Relaxed point defects in Tl3Y5O12 (Pba2)

Each is one defect in a periodic cell, named by the atoms that it adds and removes. Nearby atoms may have rearranged, and its site needn't be the most stable one. Unless it was free, the lattice is the bulk crystal's, which may come from another functional.

One O vacancy (O47Tl12Y20), relaxed in HSE06:
79
Lattice="0 0 10.542 10.5919 0 10.542 0 10.6079 10.542" pbc="T T T"
O 1.518 1.391 4.15
Y 0.01 5.314 5.618
O 3.701 1.357 6.429
O 1.273 3.797 6.854
Y 4.973 2.641 7.892
Y 2.641 5.233 7.902
O 1.283 1.471 8.889
O 4.227 0.983 9.211
O 1.141 6.287 9.276
O 3.661 3.856 9.383
Tl 2.631 2.305 10.535
Tl 2.591 7.517 10.518
Tl 5.462 0.204 10.802
O 1.03 1.097 11.701
O 7.019 1.49 11.719
O 1.643 3.93 11.729
O 4.085 6.56 11.745
O 6.367 4.348 11.792
O 4.089 1.502 12.007
O 1.221 6.761 12.177
Tl 2.594 10.176 12.718
Tl 7.918 0.042 13.204
Y 0.353 2.611 13.209
Y 5.608 2.671 13.166
Tl 2.604 5.295 13.202
Y 5.019 7.924 13.281
O 9.311 1.504 14.226
O 4.02 3.78 14.218
O 6.558 6.811 14.249
O 1.147 8.953 14.372
O 6.406 1.095 14.551
O 1.12 4.242 14.571
O 6.884 3.935 14.653
O 3.684 6.616 14.653
O 4.269 9.37 14.653
Y 5.287 5.271 15.496
Y 0.038 10.595 15.469
Y 7.959 2.326 15.807
Y 2.628 2.933 15.789
Y 7.935 7.625 15.848
Y 2.649 8.282 15.824
Y 5.29 10.59 16.149
O 8.987 3.953 16.981
O 1.619 6.663 17.007
O 6.909 9.237 17.001
O 9.446 1.069 17.074
O 4.142 4.227 17.079
O 6.454 6.357 17.095
O 1.172 9.556 17.14
O 6.59 1.508 17.397
O 9.333 6.836 17.437
O 4.032 9.102 17.459
Y 7.964 0.048 18.424
Y 10.26 2.663 18.439
Y 7.965 5.351 18.471
Y 0.374 7.946 18.468
Y 5.646 7.977 18.46
Y 2.681 10.579 18.466
O 4.076 6.704 19.436
O 6.57 3.852 19.455
O 9.413 9.204 19.479
O 9.48 4.31 19.82
O 6.492 9.609 19.816
O 8.917 1.468 19.892
O 6.963 6.763 19.93
O 1.76 9.148 20.006
Tl 10.515 0.052 20.743
Tl 5.283 5.327 20.735
Tl 7.968 3.079 21.072
Tl 7.921 8.331 21.102
Tl 10.582 5.296 21.451
O 8.921 6.701 22.25
O 9.338 9.562 22.347
O 9.302 3.849 22.721
O 6.377 9.248 22.652
Tl 7.94 5.316 23.718
Y 10.189 7.948 23.758
O 9.415 6.37 25.128
O 8.919 9.242 25.198
